Relaxed crystal structures

Li2Se (P63/mmc), relaxed in r2SCAN+D4:
{"group": "P6_3/mmc", "cell": {"a": 4.095, "c": 7.401}, "sites": [["Se", "2c", "1/3", "2/3", 0.25], ["Li", "4f", "1/3", "2/3", 0.5925]]}

Hf2S (P63/mmc), relaxed in r2SCAN+D4:
{"group": "P6_3/mmc", "cell": {"a": 3.281, "c": 12.247}, "sites": [["S", "2c", "1/3", "2/3", 0.25], ["Hf", "4f", "1/3", "2/3", 0.6011]]}

Hf2S (P63/mmc), relaxed in r2SCAN+D4:
{"group": "P6_3/mmc", "cell": {"a": 3.375, "c": 11.725}, "sites": [["S", "2b", 0, 0, 0.25], ["Hf", "4f", "1/3", "2/3", 0.6005]]}
